Crystal record: Pd4AgAu3Zn2 (Amm2)

Pd4AgAu3Zn2 was derived from Pd2Au2Zn (I4/mmm; itself a constructed crystal) by replacing 25% of the Au by Ag in an ordered pattern.

The DFT code relaxed the cell in r2SCAN, with the DFT code's soft PAW datasets, plane waves to 500 eV, Gaussian smearing of 0.1 eV. A copy was also relaxed with PBEsol and the machine-learned potential PET-OMAD-S.

Computing times, on virtual CPUs of a shared AMD EPYC server
Method | k-points | One run
r2SCAN | 8×7×7 | 3.4 min on 1 CPU
PBEsol | 8×7×7 | 2.5 min on 1 CPU
PET-OMAD-S | n/a | under 1 s on 1 CPU
One run is the wall time to compute the 10-atom cell from scratch, at fixed geometry with those k-points, plus any analysis of its bands, orbitals and charges, which differs between methods.

The density of states is a broadened average over interpolated bands, and can be 20% or more from the value at the Fermi level itself.

The crystal is orthorhombic (Amm2). Its primitive cell in extended XYZ format, in Å:
10
Lattice="-2.9327 2.9327 0 -2.9389 -2.9389 0 1.4694 1.4694 8.9992" pbc="T T T"
Zn 0 0 0.005
Zn -2.936 -0.003 0.003
Pd 0 0 7.453
Pd -2.936 -0.003 7.449
Pd -1.466 1.466 1.548
Pd -1.469 -1.469 1.55
Ag 0 0 3.497
Au -2.936 -0.003 3.487
Au -1.466 1.466 5.503
Au -1.469 -1.469 5.501

Property | r2SCAN | PBEsol | PET-OMAD-S
Formation energy (eV/atom) | −0.339 | −0.312 | −0.315
Volume per atom (Å³) | 15.51 | 15.12 | 15.10
Bulk modulus (GPa) | 153 | 170 | 160
Density of states within 0.4 eV of E_F (states/eV per atom) | 0.26 | 0.28 | n/a
Shear modulus (GPa) | 43 | n/a | 47
Debye temperature from elasticity (K) | 241 | n/a | 249

It has no band gap in r2SCAN.

At 0 K, PBEsol finds no imaginary vibration at the zone centre. Its r2SCAN energy of mixing from Pd2Au2Zn and Pd2Ag2Zn in the I4/mmm structure is −14 meV/atom.